Relaxed point defects in Bi4ZnO9 (P2/c)

Each is one defect in a periodic cell, named by the atoms that it adds and removes. Nearby atoms may have rearranged, and its site needn't be the most stable one. Unless it was free, the lattice is the bulk crystal's, which may come from another functional.

One interstitial Bi atom (Bi17O36Zn4, charge +3), loosely relaxed in r2SCAN:
57
Lattice="8.0831 -5.6894 0.1033 -8.0831 -5.6894 -0.1033 -1.1333 -5.6894 -8.7783" pbc="T T T"
Bi -0.019 -15.95 -8.223
Bi 0.063 -10.354 -8.207
O 4.29 -11.438 -8.105
O -3.699 -11.29 -8.091
Bi -5.6 -12.604 -7.955
O -0.986 -12.23 -7.779
O -1.058 -6.465 -7.712
Bi 2.823 -13.044 -7.464
O -1.168 -9.198 -7
O -1.389 -15.105 -6.931
O -6.907 -11.068 -6.741
Bi -2.87 -13.536 -6.611
Zn -2.868 -10.085 -6.611
O 1.17 -11.069 -6.483
Zn 5.214 -10.827 -6.507
O 3.732 -9.415 -6.189
O -4.567 -9.198 -6.221
Bi -0.478 -7.355 -5.655
O -4.678 -6.464 -5.511
Bi -0.137 -12.603 -5.267
O 3.331 -6.541 -5.339
O -2.041 -11.29 -5.131
Bi -5.8 -10.353 -5.017
O -1.944 -5.748 -5.013
Bi 2.363 -10.262 -4.897
O -7.083 -8.782 -4.473
O -2.052 -8.335 -4.388
O 1.047 -8.788 -4.306
O 5.987 -8.164 -4.251
Bi -3.392 -6.818 -3.846
O 0.919 -11.476 -3.71
Bi 4.694 -6.603 -3.655
O 0.906 -5.749 -3.706
O -4.465 -10.502 -3.366
O 3.62 -10.618 -3.294
Bi -0.619 -4.126 -3.197
Bi -0.589 -9.654 -3.023
O -4.625 -7.846 -2.551
O 3.439 -7.808 -2.504
Zn -6.344 -6.951 -2.273
O -2.347 -5.862 -2.257
Zn 1.739 -6.848 -2.17
O 5.825 -5.861 -2.083
O 0.02 -2.157 -1.894
O 0.04 -7.809 -1.835
Bi -4.017 -3.964 -1.421
O -0.141 -4.814 -1.077
Bi 4.097 -4.125 -1.145
O -0.141 -10.619 -1.047
Bi -1.218 -6.605 -0.684
O -5.523 -5.786 -0.734
O 2.573 -5.749 -0.634
Bi 6.87 -6.818 -0.494
O -2.51 -8.165 -0.09
O -2.551 -2.647 -0.054
O 2.43 -8.787 -0.035
O 2.475 -3.091 0.024

One interstitial Bi atom (Bi17O36Zn4, charge +5), loosely relaxed in r2SCAN:
57
Lattice="8.0831 -5.6894 0.1033 -8.0831 -5.6894 -0.1033 -1.1333 -5.6894 -8.7783" pbc="T T T"
O -3.686 -8.256 -8.791
Bi -0.441 -14.718 -8.69
O 1.461 -8.857 -8.554
O 1.654 -14.164 -8.266
Bi 0.19 -10.495 -8.222
O -0.807 -12.452 -7.872
O -3.608 -11.411 -7.763
O -0.898 -6.586 -7.794
O 4.372 -11.48 -7.661
Bi -4.872 -13.278 -7.27
Bi 3.065 -13.087 -7.18
O -0.947 -9.473 -6.855
O -1.162 -14.909 -6.785
O -6.813 -11.458 -6.757
O 1.522 -11.433 -6.738
Zn -2.742 -10.147 -6.477
Zn 5.382 -10.336 -6.358
O -4.482 -9.213 -6.207
O 3.749 -9.349 -5.936
Bi -0.547 -12.937 -5.58
Bi -0.363 -7.278 -5.633
O -4.864 -6.75 -5.254
Bi -5.861 -10.499 -5.184
O 3.35 -6.652 -5.214
O -1.996 -11.263 -4.945
Bi 2.295 -10.418 -4.915
O -1.939 -5.659 -4.935
O -7.14 -8.92 -4.566
O 0.949 -8.917 -4.47
O -2.045 -8.327 -4.232
O 6.086 -8.229 -4.082
O 0.791 -11.594 -3.937
Bi -3.356 -6.822 -3.751
O 0.777 -5.91 -3.834
Bi 4.705 -6.733 -3.677
O -4.544 -10.559 -3.485
O 3.639 -10.675 -3.312
Zn -6.516 -7.566 -3.327
Bi -0.768 -4.375 -3.263
Bi -0.665 -9.953 -3.221
O 3.324 -7.859 -2.571
O -4.761 -7.775 -2.477
Zn 1.707 -6.75 -2.303
O -2.311 -5.852 -2.186
O 5.676 -5.944 -2.001
O 0.156 -7.807 -1.568
O 0.38 -1.806 -1.571
Bi -4.134 -3.813 -1.448
Bi 4.08 -4.083 -1.34
O 1.88 -10.182 -1.205
O -0.179 -4.808 -0.986
O 2.583 -5.663 -0.864
O -0.701 -10.341 -0.817
Bi -1.307 -6.524 -0.483
Bi -6.112 -6.69 -0.427
Bi 6.815 -6.664 -0.362
O -2.343 -8.26 -0.108

One interstitial Bi atom (Bi17O36Zn4, charge -1), loosely relaxed in r2SCAN:
57
Lattice="8.0831 -5.6894 0.1033 -8.0831 -5.6894 -0.1033 -1.1333 -5.6894 -8.7783" pbc="T T T"
O -4.077 -13.88 -8.763
O -3.523 -8.339 -8.595
Bi -0.014 -15.614 -8.371
O 4.29 -11.371 -8.205
O -3.93 -11.187 -8.161
Bi 0.018 -10.347 -8.198
Bi -5.738 -12.516 -7.921
O -1.156 -6.394 -7.678
O -0.883 -12.167 -7.58
Bi 2.844 -13.019 -7.493
O -1.603 -14.931 -6.966
O -1.209 -9.184 -6.974
Zn -2.964 -10.044 -6.742
Bi -3.078 -13.507 -6.623
O -7.015 -10.933 -6.648
Zn 5.287 -10.814 -6.607
O 1.187 -10.977 -6.478
O 3.738 -9.48 -6.152
O -4.583 -9.13 -6.132
Bi -0.526 -7.318 -5.72
O -4.717 -6.475 -5.478
Bi -0.242 -12.597 -5.384
O 3.249 -6.537 -5.275
O -2.071 -11.226 -5.148
O -1.981 -5.754 -5.068
Bi -5.863 -10.344 -5.005
Bi 2.376 -10.283 -4.864
O -7.156 -8.802 -4.471
O 1.056 -8.789 -4.378
O -2.034 -8.314 -4.366
O 5.957 -8.107 -4.326
Bi -3.419 -6.842 -3.865
O 0.922 -11.471 -3.755
Bi 4.694 -6.555 -3.658
O 0.901 -5.754 -3.541
O -4.471 -10.45 -3.398
O 3.651 -10.61 -3.27
Bi -0.612 -4.143 -3.115
Bi -0.485 -9.74 -3.033
O -4.736 -7.858 -2.624
O 3.542 -7.806 -2.522
O -2.276 -6.023 -2.344
Zn 1.823 -6.958 -2.159
Zn -6.402 -6.829 -2.234
O 5.832 -5.876 -2.076
O 0.016 -2.251 -1.91
O 0.441 -8.272 -1.656
O 0.119 -10.989 -1.279
Bi -3.697 -4.124 -1.326
Bi 4.024 -4.058 -1.13
O -0.234 -4.824 -0.988
O -5.3 -5.727 -0.831
Bi -1.158 -6.851 -0.698
O 2.534 -5.752 -0.622
Bi 6.911 -6.834 -0.495
O 2.341 -3.067 -0.062
O 2.97 -8.754 -0.031

One interstitial Bi atom (Bi17O36Zn4, charge -3), loosely relaxed in r2SCAN:
57
Lattice="8.0831 -5.6894 0.1033 -8.0831 -5.6894 -0.1033 -1.1333 -5.6894 -8.7783" pbc="T T T"
O 1.822 -14.488 -8.594
O -3.493 -8.331 -8.638
O -4.225 -13.828 -8.54
Bi -0.108 -15.544 -8.411
Bi 0.013 -10.362 -8.232
O 4.429 -11.329 -8.062
O -3.778 -11.309 -7.966
Bi -5.947 -12.555 -7.932
O -0.865 -12.217 -7.729
O -0.952 -6.379 -7.741
Bi 2.948 -13.036 -7.435
O -1.632 -14.711 -7.032
O -1.131 -9.103 -7.021
Bi -3.173 -13.171 -6.652
O 1.35 -10.938 -6.666
Zn -2.827 -10.015 -6.663
O -7.183 -10.724 -6.586
Zn 5.262 -10.526 -6.515
O -4.492 -9.111 -6.123
O 3.834 -9.285 -5.793
Bi -0.461 -7.169 -5.66
Bi -0.166 -12.802 -5.5
O -4.742 -6.479 -5.459
O 3.007 -6.533 -5.519
O -1.822 -11.298 -5.262
O -2.014 -5.701 -5.1
Bi -5.826 -10.36 -5.031
Bi 2.309 -10.288 -4.903
O 0.907 -8.868 -4.421
O -2.016 -8.262 -4.387
O -6.94 -8.792 -4.248
O 6.483 -8.131 -4.136
O 0.852 -11.558 -3.876
Bi -3.428 -6.821 -3.869
Bi 4.678 -6.821 -3.602
O 0.9 -5.855 -3.642
O -4.436 -10.484 -3.454
O 3.486 -10.718 -3.233
Bi -0.63 -9.899 -3.159
Bi -0.543 -4.075 -3.088
O -4.691 -7.843 -2.571
O 3.322 -8.096 -2.431
O -2.322 -5.939 -2.376
Zn -6.413 -6.816 -2.289
Zn 1.71 -7.041 -2.228
O 5.714 -5.991 -1.928
O 0.096 -2.313 -1.767
O 0.304 -8.333 -1.735
O 0.147 -11.037 -1.401
Bi -3.856 -4.053 -1.396
Bi 3.988 -4.102 -1.243
O -0.274 -4.877 -0.97
O -5.332 -5.677 -0.854
Bi -1.222 -6.864 -0.755
O 2.498 -5.719 -0.788
Bi -1.116 -1.127 -0.54
O 2.349 -3.093 -0.121

One interstitial Bi atom (Bi17O36Zn4, charge +2, atomic moments summing to 0.9 μB), loosely relaxed in r2SCAN:
57
Lattice="8.0831 -5.6894 0.1033 -8.0831 -5.6894 -0.1033 -1.1333 -5.6894 -8.7783" pbc="T T T"
O -3.596 -8.359 -8.756
O 1.46 -8.801 -8.659
O 3.909 -11.442 -8.464
Bi 0.224 -15.799 -8.339
O -3.653 -11.334 -8.209
Bi 0.135 -10.341 -8.246
O -0.793 -12.286 -7.834
Bi -5.336 -12.703 -7.719
O -1.504 -6.389 -7.67
Bi 5.2 -10.041 -7.484
Bi 2.806 -13.163 -7.45
O -1.158 -9.236 -7.067
O -6.87 -11.229 -6.764
Zn -2.854 -10.157 -6.723
O 1.218 -11.163 -6.596
O -1.38 -14.678 -6.476
O -4.602 -9.34 -6.396
O 3.74 -9.326 -5.987
Bi -0.604 -7.351 -5.847
Bi -0.478 -12.868 -5.633
O -4.782 -6.577 -5.456
O 3.277 -6.571 -5.44
O -2.074 -11.393 -5.306
Bi -5.839 -10.409 -5.098
O -2 -5.698 -5.003
Bi 2.242 -10.413 -4.91
Zn 5.264 -9.628 -4.699
O -2.111 -8.394 -4.572
O -7.053 -8.833 -4.542
O 0.957 -8.847 -4.515
O 6.144 -8.153 -3.886
Bi -3.374 -6.899 -3.903
Bi 4.677 -6.646 -3.85
O -4.353 -10.461 -3.607
O 1.007 -5.793 -3.631
O 0.956 -11.385 -3.515
O 3.835 -10.536 -3.463
Bi -0.587 -9.75 -3.091
Bi -0.378 -4.166 -3.043
O 3.507 -7.88 -2.683
O -4.681 -7.864 -2.634
O -2.239 -6.152 -2.258
O 5.834 -5.913 -2.267
Zn 1.816 -7.03 -2.227
Zn -6.276 -6.843 -2.209
O 0.156 -7.973 -1.747
O 0.225 -2.259 -1.737
Bi -3.765 -4.091 -1.449
Bi 3.99 -4.116 -1.374
O -0.445 -10.581 -0.956
O 2.446 -5.621 -0.94
O -0.252 -4.841 -0.937
O -5.343 -5.708 -0.797
Bi 6.834 -6.882 -0.651
Bi -1.122 -6.765 -0.597
O 2.825 -8.668 -0.245
O -2.409 -8.348 -0.034

One interstitial Bi atom (Bi17O36Zn4, charge +4, atomic moments summing to 0.9 μB), loosely relaxed in r2SCAN:
57
Lattice="8.0831 -5.6894 0.1033 -8.0831 -5.6894 -0.1033 -1.1333 -5.6894 -8.7783" pbc="T T T"
O -3.589 -13.9 -8.773
O 1.36 -8.784 -8.741
Bi -0.039 -15.93 -8.227
Bi 0.068 -10.35 -8.197
O 4.281 -11.422 -8.121
O -3.68 -11.335 -8.058
Bi -5.639 -12.598 -7.948
O -1.007 -12.262 -7.758
O -1.085 -6.435 -7.697
Bi 2.83 -13.035 -7.47
O -1.163 -9.203 -6.997
O -1.401 -15.081 -6.902
O -6.924 -11.07 -6.741
Bi -2.868 -13.518 -6.611
Zn -2.868 -10.071 -6.611
O 1.187 -11.069 -6.482
Zn 5.213 -10.834 -6.507
O 3.745 -9.39 -6.217
O -4.574 -9.202 -6.226
Bi -0.484 -7.346 -5.649
O -4.653 -6.434 -5.526
O 3.353 -6.572 -5.362
Bi -0.099 -12.596 -5.273
O -2.058 -11.334 -5.164
Bi -5.806 -10.35 -5.027
O -1.936 -5.732 -4.998
Bi 2.383 -10.24 -4.891
O -7.099 -8.785 -4.484
O -2.057 -8.337 -4.393
O 1.063 -8.771 -4.307
O 5.934 -8.211 -4.345
Bi -3.389 -6.814 -3.844
O 0.942 -11.466 -3.714
Bi 4.687 -6.612 -3.656
O 0.903 -5.75 -3.709
O -4.482 -10.517 -3.368
O 3.638 -10.607 -3.292
Bi -0.621 -4.138 -3.202
Bi -0.577 -9.658 -3.035
O -4.61 -7.834 -2.525
O 3.442 -7.811 -2.496
Zn -6.344 -6.951 -2.273
Zn 1.739 -6.847 -2.17
O -2.342 -5.86 -2.244
O 5.82 -5.861 -2.097
O 0.006 -2.145 -1.918
O 0.036 -7.812 -1.844
Bi -4.029 -3.968 -1.408
O -0.124 -4.828 -1.077
Bi 4.099 -4.137 -1.14
O -0.161 -10.608 -1.049
Bi -1.209 -6.612 -0.685
O -5.546 -5.777 -0.729
O 2.576 -5.749 -0.632
Bi 6.867 -6.815 -0.496
O -2.547 -2.648 -0.051
O 2.414 -8.771 -0.034

One interstitial Bi atom (Bi17O36Zn4, charge -2, atomic moments summing to 0.9 μB), loosely relaxed in r2SCAN:
57
Lattice="8.0831 -5.6894 0.1033 -8.0831 -5.6894 -0.1033 -1.1333 -5.6894 -8.7783" pbc="T T T"
O -4.033 -13.897 -8.653
O -3.504 -8.357 -8.65
Bi -0.057 -15.547 -8.429
Bi -0.005 -10.357 -8.215
O 4.364 -11.38 -8.103
O -3.786 -11.333 -8.038
Bi -5.784 -12.442 -7.918
O -0.941 -12.204 -7.694
O -1.046 -6.386 -7.702
Bi 2.929 -13.073 -7.438
O -1.186 -9.151 -6.961
O -1.555 -14.839 -6.908
Bi -3.114 -13.396 -6.672
O -7.021 -10.829 -6.675
Zn -2.891 -10.09 -6.698
O 1.244 -11.032 -6.607
Zn 5.305 -10.691 -6.565
O -4.523 -9.154 -6.152
O 3.781 -9.431 -5.994
Bi -0.522 -7.287 -5.692
Bi -0.214 -12.76 -5.459
O -4.77 -6.522 -5.432
O 3.169 -6.516 -5.386
O -1.937 -11.289 -5.222
O -2.027 -5.762 -5.079
Bi -5.838 -10.362 -5.002
Bi 2.298 -10.315 -4.928
O 0.946 -8.852 -4.449
O -7.03 -8.787 -4.363
O -2.02 -8.277 -4.286
O 6.267 -8.123 -4.143
O 0.836 -11.541 -3.857
Bi -3.449 -6.824 -3.84
Bi 4.727 -6.626 -3.646
O 0.904 -5.803 -3.585
O -4.433 -10.408 -3.427
O 3.454 -10.678 -3.247
Bi -0.553 -9.828 -3.078
Bi -0.568 -4.08 -3.086
O 3.408 -7.952 -2.588
O -4.723 -7.819 -2.523
O -2.387 -5.866 -2.354
Zn -6.41 -6.759 -2.259
Zn 1.758 -7.003 -2.188
O 5.766 -5.901 -1.944
O 0.088 -2.283 -1.827
O 0.421 -8.364 -1.69
Bi -3.835 -3.976 -1.484
O 0.181 -11.049 -1.354
Bi 3.984 -4.064 -1.155
O -0.296 -4.793 -0.957
Bi -1.214 -6.818 -0.781
O 2.472 -5.706 -0.755
O -5.298 -5.622 -0.827
Bi -1.13 -1.146 -0.558
O 2.916 -8.673 0.005
O 2.373 -3.081 0.024

One interstitial Zn atom (Bi16O36Zn5, charge +2), loosely relaxed in r2SCAN:
57
Lattice="8.0831 -5.6894 0.1033 -8.0831 -5.6894 -0.1033 -1.1333 -5.6894 -8.7783" pbc="T T T"
O -3.633 -13.996 -8.776
O 1.392 -14.374 -8.72
O 1.414 -8.827 -8.619
Bi 0.076 -10.394 -8.164
Bi -7.976 -10.206 -8.23
O -3.6 -11.407 -7.93
O -0.734 -6.595 -7.881
O -0.862 -12.281 -7.782
O 4.483 -11.384 -7.804
Bi -5.084 -12.982 -7.401
Bi 2.923 -12.99 -7.34
O -1.199 -14.869 -6.885
O -1.147 -9.237 -6.929
O 1.278 -11.105 -6.583
O -7 -11.086 -6.545
Zn -2.853 -10.14 -6.545
Zn 5.246 -10.17 -6.388
O -4.572 -9.233 -6.211
O 3.596 -9.181 -6.048
Bi -0.582 -12.937 -5.66
Bi -0.533 -7.299 -5.648
O -4.912 -6.579 -5.278
O 3.248 -6.561 -5.22
O -2.092 -11.373 -5.14
Bi -5.819 -10.366 -4.973
O -2.023 -5.625 -5.02
Bi 2.249 -10.264 -4.883
O -7.142 -8.821 -4.421
O 0.943 -8.731 -4.339
O -2.125 -8.263 -4.328
O 6.034 -8.271 -4.193
O 0.785 -11.365 -3.782
Bi -3.422 -6.727 -3.781
Bi 4.712 -6.745 -3.705
O 0.894 -5.752 -3.612
O -4.397 -10.534 -3.416
O 3.621 -10.534 -3.282
Zn -6.542 -7.349 -3.326
Bi -0.711 -4.3 -3.103
Bi -0.601 -9.701 -3.015
O -4.791 -7.82 -2.549
O 3.428 -7.829 -2.479
O -2.314 -5.951 -2.154
Zn 1.737 -6.877 -2.133
O 5.769 -5.897 -2.048
O 0.051 -7.833 -1.784
O 0.181 -2.106 -1.702
Bi -4.007 -3.988 -1.324
Bi 4.098 -4.135 -1.238
O -0.213 -4.884 -0.96
O -0.162 -10.501 -0.925
Zn -6.306 -7.296 -0.759
O 2.565 -5.671 -0.718
O -5.397 -5.623 -0.561
Bi -1.209 -6.769 -0.508
Bi 6.872 -6.688 -0.424
O -2.489 -2.566 -0.04

One interstitial Zn atom (Bi16O36Zn5, charge +4), loosely relaxed in r2SCAN:
57
Lattice="8.0831 -5.6894 0.1033 -8.0831 -5.6894 -0.1033 -1.1333 -5.6894 -8.7783" pbc="T T T"
O 1.506 -8.874 -8.725
O 1.402 -14.492 -8.64
O 4.028 -11.203 -8.436
Bi -8.021 -10.357 -8.301
Bi 0.107 -10.381 -8.232
O -3.591 -11.581 -7.97
O -0.83 -12.314 -7.882
O -1.096 -6.487 -7.766
Zn 5.078 -9.73 -7.748
Bi -5.241 -12.932 -7.456
Bi 2.865 -13.107 -7.437
O -1.325 -14.951 -6.965
O -1.135 -9.284 -6.99
O -6.89 -11.191 -6.701
O 1.231 -11.22 -6.616
Zn -2.831 -10.214 -6.622
O -4.552 -9.305 -6.335
O 3.71 -9.245 -6.175
Bi -0.523 -7.383 -5.75
Bi -0.477 -12.926 -5.733
O -4.697 -6.59 -5.458
O 3.252 -6.507 -5.281
O -2.014 -11.391 -5.2
Zn 5.336 -9.777 -5.149
Bi 2.318 -10.406 -4.973
Bi -5.833 -10.303 -5.028
O -1.881 -5.754 -4.93
O -7.096 -8.753 -4.509
O 1.05 -8.823 -4.513
O -2.032 -8.396 -4.409
O 6.06 -8.246 -4.217
Bi -3.329 -6.868 -3.84
Bi 4.724 -6.685 -3.783
O 1.022 -11.43 -3.638
O 1.007 -5.675 -3.595
O -4.323 -10.465 -3.458
O 3.9 -10.48 -3.525
Bi -0.497 -9.761 -3.134
Bi -0.482 -4.089 -3.023
O -4.619 -7.947 -2.55
O 3.5 -7.841 -2.545
Zn -6.314 -6.936 -2.307
Zn 1.772 -6.949 -2.269
O 5.799 -5.779 -2.19
O -2.394 -5.962 -2.139
O 0.071 -7.857 -1.899
O 0.068 -2.14 -1.829
Bi -4.04 -4.087 -1.429
Bi 4.012 -4.192 -1.28
O -0.218 -4.856 -0.957
O -0.37 -10.424 -0.871
O -5.599 -5.67 -0.911
O 2.558 -5.721 -0.845
Bi -1.179 -6.767 -0.637
Bi 6.84 -6.736 -0.548
O -2.64 -8.421 -0.345
O -2.502 -2.577 -0.067

One interstitial Zn atom (Bi16O36Zn5, charge -2), loosely relaxed in r2SCAN:
57
Lattice="8.0831 -5.6894 0.1033 -8.0831 -5.6894 -0.1033 -1.1333 -5.6894 -8.7783" pbc="T T T"
O -3.55 -8.29 -8.649
Bi 0.001 -15.751 -8.324
O 4.133 -11.352 -8.188
O -3.944 -11.217 -8.234
Bi 0.16 -10.359 -8.223
O -0.997 -6.495 -7.911
Bi -5.536 -12.679 -7.788
O -0.58 -12.271 -7.793
Zn 4.888 -9.655 -7.644
Bi 2.819 -13.033 -7.427
O -1.184 -9.294 -7.012
O -1.542 -14.643 -6.843
Zn -2.96 -10.143 -6.802
O -7.059 -10.965 -6.644
O 1.309 -11.007 -6.536
O -4.579 -9.186 -6.237
O 3.757 -9.223 -5.982
Bi -0.543 -7.371 -5.899
Bi -0.551 -12.926 -5.718
O 3.13 -6.512 -5.45
O -2.212 -11.512 -5.449
O -4.796 -6.558 -5.392
Zn 5.438 -9.733 -5.109
O -1.927 -5.791 -5.135
Bi -5.873 -10.319 -5.048
Bi 2.374 -10.303 -4.857
O 0.964 -8.809 -4.592
O -2.055 -8.379 -4.539
O -7.111 -8.776 -4.446
O 6.076 -8.239 -4.086
Bi -3.331 -6.867 -3.909
Bi 4.586 -6.752 -3.913
O -4.359 -10.518 -3.598
O 3.994 -10.515 -3.472
O 0.993 -5.679 -3.511
O 1.144 -11.251 -3.381
Bi -0.494 -9.722 -3.116
Bi -0.46 -4.107 -2.922
O 3.396 -7.948 -2.761
O -4.649 -7.924 -2.695
O -2.182 -6.151 -2.323
O 5.692 -6.074 -2.254
Zn 1.81 -6.982 -2.22
Zn -6.257 -6.933 -2.182
O 0.332 -8.17 -1.862
O 0.074 -2.115 -1.831
Bi 4.055 -4.166 -1.36
Bi -3.708 -4.218 -1.272
O -0.725 -10.392 -0.918
O -0.211 -4.854 -0.889
O -5.314 -5.776 -0.799
O 2.577 -5.749 -0.801
Bi -1.138 -6.947 -0.561
Bi 6.792 -6.722 -0.542
O 2.434 -3.108 -0.163
O 2.936 -8.791 -0.038
O -2.932 -8.296 -0.046

One interstitial Zn atom (Bi16O36Zn5, charge +3, atomic moments summing to 0.9 μB), loosely relaxed in r2SCAN:
57
Lattice="8.0831 -5.6894 0.1033 -8.0831 -5.6894 -0.1033 -1.1333 -5.6894 -8.7783" pbc="T T T"
O 1.376 -14.498 -8.689
O 1.468 -8.842 -8.715
O 4.145 -11.327 -8.33
Bi -8.013 -10.363 -8.307
Bi 0.11 -10.36 -8.229
O -3.63 -11.471 -8.014
O -0.853 -12.281 -7.856
O -1.049 -6.516 -7.786
Zn 5.092 -9.753 -7.743
Bi -5.231 -12.908 -7.508
Bi 2.873 -13.097 -7.434
O -1.311 -14.96 -6.963
O -1.148 -9.266 -6.989
O -6.897 -11.18 -6.7
O 1.21 -11.191 -6.594
Zn -2.842 -10.197 -6.63
O -4.55 -9.28 -6.312
O 3.701 -9.251 -6.178
Bi -0.469 -12.914 -5.731
Bi -0.509 -7.39 -5.749
O -4.693 -6.561 -5.474
O 3.248 -6.539 -5.312
O -2.026 -11.399 -5.219
Zn 5.334 -9.769 -5.17
Bi 2.311 -10.388 -4.97
Bi -5.831 -10.321 -5.041
O -1.866 -5.751 -4.935
O -7.11 -8.778 -4.521
O 1.035 -8.818 -4.478
O -2.042 -8.389 -4.428
O 6.045 -8.257 -4.249
Bi -3.332 -6.852 -3.855
Bi 4.712 -6.695 -3.795
O 1.003 -11.418 -3.635
O 1.006 -5.685 -3.586
O -4.334 -10.491 -3.516
O 3.897 -10.467 -3.533
Bi -0.516 -9.765 -3.105
Bi -0.491 -4.114 -3.042
O -4.655 -7.906 -2.621
O 3.481 -7.841 -2.547
Zn -6.324 -6.925 -2.313
Zn 1.764 -6.938 -2.222
O -2.39 -5.974 -2.15
O 5.856 -5.886 -2.219
O 0.057 -7.851 -1.874
O 0.091 -2.176 -1.825
Bi -4.036 -4.077 -1.42
Bi 4.01 -4.174 -1.307
O -0.217 -4.84 -0.96
O -0.361 -10.452 -0.877
O -5.585 -5.688 -0.902
O 2.538 -5.718 -0.811
Bi -1.185 -6.735 -0.613
Bi 6.845 -6.788 -0.541
O -2.56 -8.334 -0.188
O -2.508 -2.636 -0.061

One interstitial O atom (Bi16O37Zn4, charge +2), loosely relaxed in r2SCAN:
57
Lattice="8.0831 -5.6894 0.1033 -8.0831 -5.6894 -0.1033 -1.1333 -5.6894 -8.7783" pbc="T T T"
O 1.426 -14.471 -8.709
O -3.673 -8.115 -8.686
O 3.428 -10.975 -8.282
Bi -7.989 -10.334 -8.298
Bi -0.015 -10.306 -8.241
O -3.653 -11.534 -7.922
O 4.763 -10.986 -7.912
O -0.916 -12.229 -7.81
O -0.914 -6.522 -7.782
Bi -5.249 -13.012 -7.45
Bi 2.759 -13.163 -7.359
O -1.087 -14.829 -6.969
O -1.229 -9.209 -6.96
O -6.887 -11.158 -6.666
O 1.105 -11.095 -6.583
Zn -2.874 -10.212 -6.553
O -4.602 -9.27 -6.278
Zn 5.378 -9.821 -5.997
O 3.549 -9.142 -6.043
Bi -0.493 -12.898 -5.677
Bi -0.548 -7.305 -5.685
O -4.749 -6.492 -5.488
O 3.249 -6.491 -5.243
O -2.037 -11.328 -5.071
Bi -5.867 -10.336 -4.979
O -1.967 -5.611 -5.01
Bi 2.233 -10.334 -4.942
O -7.16 -8.8 -4.5
O 0.944 -8.792 -4.373
O -2.125 -8.285 -4.426
O 5.925 -8.314 -4.437
Bi -3.397 -6.752 -3.872
O 0.893 -11.44 -3.693
Bi 4.703 -6.749 -3.731
O 0.87 -5.733 -3.623
O -4.36 -10.491 -3.424
O 3.632 -10.579 -3.343
Bi -0.618 -9.791 -3.11
Bi -0.633 -4.145 -3.1
O -4.715 -7.897 -2.645
O 3.425 -7.854 -2.502
Zn -6.365 -6.826 -2.281
Zn 1.687 -6.948 -2.226
O -2.362 -5.96 -2.198
O 5.742 -5.881 -2.052
O 0.007 -7.878 -1.807
O 0.05 -2.17 -1.849
Bi -4.006 -4.1 -1.404
Bi 3.886 -4.022 -1.282
O -0.092 -10.582 -1.058
O 2.368 -5.573 -0.908
O -0.385 -4.825 -0.945
O -5.491 -5.679 -0.832
Bi -1.256 -6.787 -0.572
Bi 6.938 -6.744 -0.493
O -2.773 -8.293 -0.321
O 2.456 -3.051 0.03

One interstitial O atom (Bi16O37Zn4, charge +4), loosely relaxed in r2SCAN:
57
Lattice="8.0831 -5.6894 0.1033 -8.0831 -5.6894 -0.1033 -1.1333 -5.6894 -8.7783" pbc="T T T"
O 1.357 -14.447 -8.722
O 1.542 -8.855 -8.705
O -3.804 -8.14 -8.746
O 3.926 -11.046 -8.236
Bi -8.038 -10.278 -8.243
Bi 0.065 -10.309 -8.24
O -3.597 -11.561 -7.973
O -0.833 -12.211 -7.837
Bi -5.177 -13.042 -7.478
Bi 2.729 -12.972 -7.363
O -1.527 -6.096 -7.397
O -1.266 -14.748 -7.032
O -1.177 -9.237 -6.956
O -6.91 -11.218 -6.692
O 1.218 -11.083 -6.568
Zn -2.865 -10.202 -6.571
Zn 5.299 -10.272 -6.371
O -4.567 -9.261 -6.244
O 3.728 -9.123 -5.965
Bi -0.518 -12.969 -5.666
Bi -0.474 -7.335 -5.703
O -4.366 -6.285 -5.605
O -2.124 -11.471 -5.154
O 3.219 -6.557 -5.235
Bi -5.82 -10.371 -5.028
Bi 2.338 -10.299 -4.928
O -1.756 -5.439 -4.764
O -7.324 -8.971 -4.711
O 0.995 -8.787 -4.4
O -2.009 -8.235 -4.413
O 6.234 -8.263 -3.908
Bi -3.305 -6.742 -3.809
O 0.943 -11.475 -3.737
Bi 4.683 -6.805 -3.711
O 0.898 -5.807 -3.638
O -4.44 -10.574 -3.357
O -4.578 -5.059 -3.271
Bi -0.621 -4.321 -3.212
Bi -0.534 -9.792 -3.126
O -4.581 -7.926 -2.635
O 3.44 -7.925 -2.493
Zn -6.12 -6.639 -2.343
Zn 1.744 -6.954 -2.165
O -2.217 -5.862 -2.192
O 5.679 -5.745 -2.075
O 0.443 -2.478 -2.136
O 0.063 -7.935 -1.816
Bi -4.023 -4.07 -1.259
Bi 4.054 -4.192 -1.213
O -0.189 -4.935 -1.074
O -0.096 -10.664 -1.037
O 2.572 -5.725 -0.753
O 0.125 -2.32 -0.816
O -5.52 -5.737 -0.669
Bi -1.172 -6.833 -0.57
O -2.725 -8.352 -0.387
Bi 6.63 -6.521 -0.307
